Relaxed point defects in Ag2HgSnSeS3 (Cm)

Each is one defect in a periodic cell, named by the atoms that it adds and removes. Nearby atoms may have rearranged, and its site needn't be the most stable one. Unless it was free, the lattice is the bulk crystal's, which may come from another functional.

Sn in place of one Ag atom (Ag11Hg6S18Se6Sn7, charge +3), loosely relaxed in r2SCAN+rVV10:
48
Lattice="8.2062 -4.0473 -5.9861 -8.2904 4.0473 -5.9956 8.2483 8.0946 0.0047" pbc="T T T"
S 1.91 2.074 -10.607
S 6.223 6.104 -10.582
Hg 5.916 4.012 -9.093
Sn 1.872 4.138 -9.087
Sn 6.145 7.978 -9.086
Hg 1.868 -0.336 -8.971
S 4.15 8.088 -7.756
S 4.058 0.062 -7.663
S -0.088 4.031 -7.7
S 8.132 4.019 -7.698
Se 8.109 0.127 -7.495
Se 3.842 4.053 -7.497
Se -0.148 8.073 -7.469
Se -4.304 3.886 -7.43
Se 12.046 4.076 -7.376
Se 8.07 8.135 -7.438
Sn 8.219 -2.023 -6.064
Ag 4.143 -1.754 -5.96
Ag 12.479 1.845 -5.987
Ag 4.11 1.9 -5.972
Ag 0.061 2.249 -5.988
Ag 0.011 5.853 -5.99
Ag 8.32 5.865 -6.043
Ag -4.109 6.094 -5.985
Ag 4.208 6.282 -6.005
Ag 0.08 10.258 -6.017
Ag 8.335 2.34 -5.895
Ag 4.285 9.752 -5.922
S 6.249 -2.096 -4.603
S 10.38 1.957 -4.59
S 6.174 2.216 -4.613
S -2.06 5.931 -4.55
S 6.25 6.017 -4.551
S 2.07 6.159 -4.602
S 2.13 9.927 -4.615
S 2.051 1.945 -4.527
S -1.963 2.049 -4.5
S 10.297 6.215 -4.536
Hg 2.277 4.093 -3.182
Hg 5.707 8.038 -3.156
Sn 2.048 0.033 -3.06
Sn -2.231 4.001 -3.114
Sn 6.157 4.1 -3.058
Hg 10.194 4.074 -3.096
Sn 1.911 8.045 -3.073
Hg 6.009 0.329 -2.977
S -0.005 0.075 -1.571
S 4.231 3.993 -1.587

Sn in place of one Ag atom (Ag11Hg6S18Se6Sn7, charge +1), loosely relaxed in r2SCAN+rVV10:
48
Lattice="8.2062 -4.0473 -5.9861 -8.2904 4.0473 -5.9956 8.2483 8.0946 0.0047" pbc="T T T"
S 6.227 6.221 -10.533
S 2.19 2.208 -10.407
Hg 5.994 4.06 -9.069
Hg 1.877 -0.005 -9.001
Sn 1.983 4.166 -8.984
Sn 6.015 8.094 -9
S 4.023 8.079 -7.66
S 4.103 0.011 -7.638
S -0.019 4.026 -7.647
S 8.177 3.992 -7.631
Se 12.154 3.949 -7.517
Se -4.432 4.051 -7.451
Se 8.041 -0.177 -7.388
Se 3.969 4.16 -7.404
Se -0.217 8.137 -7.436
Se 8.019 8.103 -7.422
Ag 4.355 -1.949 -6.149
Ag 0.055 10.466 -6.074
Ag 4.252 1.909 -6.035
Ag 8.312 2.112 -5.982
Ag 0.001 5.902 -6.018
Ag 8.4 5.861 -5.992
Ag -4.041 6.287 -6.018
Ag 4.093 9.91 -5.986
Sn 8.297 -2.594 -5.896
Ag 12.458 1.802 -5.866
Ag 0.091 2.201 -5.944
Ag 4.08 6.354 -5.851
S 6.235 5.928 -4.677
S 10.484 6.126 -4.685
S 2.154 1.967 -4.603
S -2.067 2.166 -4.636
S 10.336 1.984 -4.531
S 6.232 2.141 -4.533
S -2.027 5.964 -4.517
S 1.987 6.14 -4.512
S 2.034 10.045 -4.534
S 6.128 -2.03 -4.417
Hg 5.794 8.088 -3.359
Sn 2.037 -0.035 -3.25
Sn -2.162 4.019 -3.077
Sn 6.116 4.101 -3.092
Hg 10.096 4.146 -3.101
Sn 1.906 8.094 -3.071
Hg 1.966 4.013 -3.039
Hg 6.03 0.191 -2.925
S 8.174 7.899 -2.11
S 4.159 4.096 -1.666

Sn in place of one Ag atom (Ag11Hg6S18Se6Sn7, charge +2, atomic moments summing to 0.7 μB), loosely relaxed in r2SCAN+rVV10:
48
Lattice="8.2062 -4.0473 -5.9861 -8.2904 4.0473 -5.9956 8.2483 8.0946 0.0047" pbc="T T T"
S 6.22 6.156 -10.565
S 2.057 2.103 -10.453
Hg 5.955 4.023 -9.107
Sn 6.082 8.03 -9.052
Hg 1.862 -0.217 -8.985
Sn 1.941 4.135 -9.024
S 4.085 0.025 -7.669
S -0.051 4.041 -7.676
S 8.153 4.016 -7.686
S 4.092 8.077 -7.71
Se 8.081 0.099 -7.509
Se -0.173 8.073 -7.46
Se -4.358 3.94 -7.44
Se 12.084 4.046 -7.419
Se 3.925 4.087 -7.445
Se 8.037 8.13 -7.43
Sn 8.258 -2.133 -6.04
Ag 4.213 -1.807 -5.999
Ag 12.471 1.837 -5.959
Ag 4.152 1.872 -5.995
Ag 0.069 2.246 -5.977
Ag 0.023 5.859 -5.968
Ag 8.318 5.87 -6.043
Ag -4.149 6.174 -6.019
Ag 4.201 6.301 -5.952
Ag 0.069 10.314 -6.035
Ag 8.322 2.277 -5.905
Ag 4.225 9.804 -5.935
S 2.084 1.93 -4.559
S 10.37 1.943 -4.566
S 6.189 2.17 -4.578
S -2.081 5.957 -4.588
S 6.256 5.997 -4.564
S 2.071 6.161 -4.578
S 10.342 6.166 -4.604
S 2.093 9.972 -4.59
S 6.184 -2.072 -4.501
S -2 2.091 -4.549
Hg 5.787 8.07 -3.168
Sn 2.029 -0.019 -3.132
Sn -2.198 4.031 -3.128
Hg 2.132 4.057 -3.14
Sn 6.141 4.087 -3.069
Hg 10.164 4.079 -3.102
Sn 1.919 8.064 -3.077
Hg 6.024 0.231 -2.97
S 8.207 8.047 -1.778
S 4.188 4.038 -1.632

Sn in place of one Hg atom (Ag12Hg5S18Se6Sn7, charge +2), loosely relaxed in r2SCAN+rVV10:
48
Lattice="8.2062 -4.0473 -5.9861 -8.2904 4.0473 -5.9956 8.2483 8.0946 0.0047" pbc="T T T"
S 6.197 6.161 -10.57
S 2.042 2.024 -10.489
Sn 6.003 8.112 -9.163
Sn 2.006 -0.001 -9.08
Hg 5.986 4.056 -9.086
Sn 10.185 4.004 -8.986
Sn 1.923 4.085 -8.997
S 4.04 0.014 -7.698
S -0.074 4.015 -7.669
S 8.186 4.073 -7.661
S 4.106 8.08 -7.679
Se 8.151 8.085 -7.575
Se 7.989 0.019 -7.456
Se -4.349 4.054 -7.469
Se -0.206 8.074 -7.462
Se 3.931 4.027 -7.446
Se 12.182 4.074 -7.424
Ag 8.324 -2.209 -6.003
Ag 4.166 -1.809 -5.95
Ag 12.445 1.833 -5.981
Ag 0.025 2.195 -5.971
Ag 8.318 2.242 -5.974
Ag 0.06 5.857 -5.994
Ag -4.071 6.257 -6.006
Ag 4.174 6.251 -5.98
Ag 4.159 9.945 -6.027
Ag 0.087 10.292 -6.008
Ag 4.149 1.842 -5.933
Ag 8.299 5.881 -5.95
S 6.235 -2.076 -4.58
S 2.052 1.932 -4.55
S 10.345 1.876 -4.566
S -2.075 2.066 -4.571
S 6.216 2.127 -4.574
S -2.044 5.984 -4.581
S 6.203 5.969 -4.558
S 2.078 6.209 -4.561
S 10.333 6.163 -4.547
S 2.089 10.113 -4.492
Sn -2.109 4.029 -3.166
Sn 1.964 -0.001 -3.082
Hg 6 0.046 -3.093
Sn 6.093 4.042 -3.075
Hg 10.144 4.033 -3.093
Hg 1.905 4.053 -3.076
Hg 6.053 8.04 -3.056
S 0.003 -0.002 -1.682
S 4.11 4.053 -1.681

Sn in place of one Hg atom (Ag12Hg5S18Se6Sn7, charge +1, atomic moments summing to 0.7 μB), relaxed in r2SCAN+rVV10:
48
Lattice="8.2062 -4.0473 -5.9861 -8.2904 4.0473 -5.9956 8.2483 8.0946 0.0047" pbc="T T T"
S 6.176 6.168 -10.557
S 2.05 2.148 -10.549
Sn 1.954 -0.003 -9.073
Hg 5.985 4.053 -9.085
Sn 5.983 8.097 -9.106
Sn 1.93 4.113 -9.049
S 4.131 0.012 -7.671
S -0.056 4.032 -7.692
S 8.199 4.062 -7.686
S 4.051 8.088 -7.671
Se -4.341 4.045 -7.47
Se 3.917 4.047 -7.463
Se 12.165 4.052 -7.452
Se -0.218 8.097 -7.45
Se 7.974 8.084 -7.454
Se 8.054 0.002 -7.434
Ag 8.304 -2.236 -5.978
Ag 4.163 -1.828 -5.973
Ag 12.438 1.829 -5.983
Ag 4.155 1.852 -5.958
Ag 0.052 2.216 -5.984
Ag 8.299 2.247 -5.981
Ag 0.049 5.864 -6.004
Ag 8.308 5.858 -5.959
Ag -4.052 6.247 -6.002
Ag 4.181 6.259 -5.976
Ag 4.197 9.938 -6.006
Ag 0.068 10.32 -5.988
S 6.209 -2.11 -4.562
S 2.071 1.925 -4.556
S 10.338 1.947 -4.571
S -2.037 2.1 -4.557
S 6.209 2.128 -4.565
S -2.029 5.979 -4.564
S 6.211 5.97 -4.557
S 2.08 6.139 -4.572
S 10.335 6.171 -4.553
S 2.099 9.987 -4.557
Sn 1.97 -0.001 -3.082
Hg 6.015 0.025 -3.098
Sn -2.077 4.042 -3.113
Hg 1.93 4.034 -3.068
Sn 6.101 4.048 -3.076
Hg 10.13 4.056 -3.079
Sn 1.978 8.024 -3.058
Hg 6.04 8.065 -3.075
S 0 -0.002 -1.689
S 4.13 4.045 -1.679

Ag in place of one Hg atom (Ag25Hg11S36Se12Sn12, charge -1), relaxed in r2SCAN+rVV10:
96
Lattice="12.4146 0 5.9979 -0.0842 -8.0946 -11.9817 -0.0842 8.0946 -11.9817" pbc="T T T"
Ag 1.781 -0.01 -21.154
S 3.943 -0.004 -19.722
Se 7.976 0.001 -19.44
Ag -0.039 -2.184 -18.002
Ag 4.07 -1.767 -17.982
Ag 4.068 1.781 -18.001
Ag -0.044 2.188 -17.991
S 6.097 -2.129 -16.544
S 1.985 -1.931 -16.533
S 1.989 1.93 -16.536
S 6.089 2.13 -16.547
Hg 1.83 -4.041 -15.063
Sn 1.89 0 -15.069
Hg 5.954 0 -15.083
Hg 1.826 4.039 -15.066
Sn 10.176 0 -15.003
S 4.05 -4.062 -13.676
S -0.083 -0.002 -13.676
S 8.149 -0.005 -13.666
S 4.049 4.055 -13.68
Se 8.001 -4.051 -13.454
Se 3.874 0.006 -13.461
Se 12.169 0.005 -13.48
Se 7.999 4.062 -13.452
Ag 4.123 -2.221 -11.983
Ag -0.001 -1.847 -11.988
Ag 8.255 -1.833 -11.957
Ag 0.001 1.847 -11.992
Ag 8.254 1.833 -11.969
Ag 4.124 2.227 -11.974
Ag 4.132 5.869 -11.961
Ag 0.012 -6.299 -11.927
Ag 4.128 -5.865 -11.941
Ag 0.018 6.302 -11.923
S 6.182 -6.179 -10.535
S 2.046 -5.98 -10.541
S 2.033 -2.108 -10.545
S 10.296 -2.126 -10.539
S 6.156 -1.92 -10.539
S 6.16 1.928 -10.538
S 2.033 2.108 -10.542
S 10.288 2.128 -10.538
S 2.054 5.974 -10.548
S 6.175 6.179 -10.537
Sn 1.935 -4.074 -9.102
Hg 5.985 -4.053 -9.079
Sn 10.191 -4.043 -9.06
Hg 1.868 -0.001 -9.078
Sn 6.06 0.004 -9.064
Hg 10.121 -0.002 -9.088
Sn 10.187 4.044 -9.059
Sn 1.939 4.073 -9.101
Hg 5.978 4.056 -9.077
S -0.03 -4.033 -7.68
S 8.212 -4.039 -7.68
S 4.091 0.005 -7.674
S -0.028 4.031 -7.682
S 8.207 4.038 -7.681
Se 12.167 -4.076 -7.453
Se 3.91 -4.037 -7.461
Se 8.045 0.008 -7.46
Se 3.909 4.058 -7.456
Se 12.166 4.084 -7.451
Ag 8.279 -5.867 -5.976
Ag 0.061 -2.209 -5.974
Ag 8.294 -2.215 -5.979
Ag 4.166 -1.823 -5.974
Ag 4.167 1.837 -5.982
Ag 0.064 2.22 -5.962
Ag 8.29 2.224 -5.971
Ag 8.284 5.865 -5.979
S 6.203 -2.117 -4.551
S 10.322 -1.918 -4.552
S 10.323 1.92 -4.553
S 10.304 -6.177 -4.538
S 2.085 -1.916 -4.539
S 2.09 1.922 -4.538
S 6.198 2.121 -4.549
S 10.307 6.178 -4.538
Sn 6.103 -4.049 -3.083
Hg 10.174 -4.049 -3.082
Sn 1.984 0.002 -3.058
Hg 6.024 0 -3.086
Sn 10.23 0.001 -3.075
Sn 6.103 4.05 -3.081
Hg 10.177 4.047 -3.084
S 0.004 -0.001 -1.686
S 8.251 -0.002 -1.699
Se 3.973 0.008 -1.462
Se 12.204 0.009 -1.458
Ag 8.349 -1.816 0.016
Ag 8.351 1.818 0.005
S 10.377 -2.125 1.445
S 10.375 2.126 1.445
Hg 10.211 0 2.908
Sn 6.118 -0.002 2.952
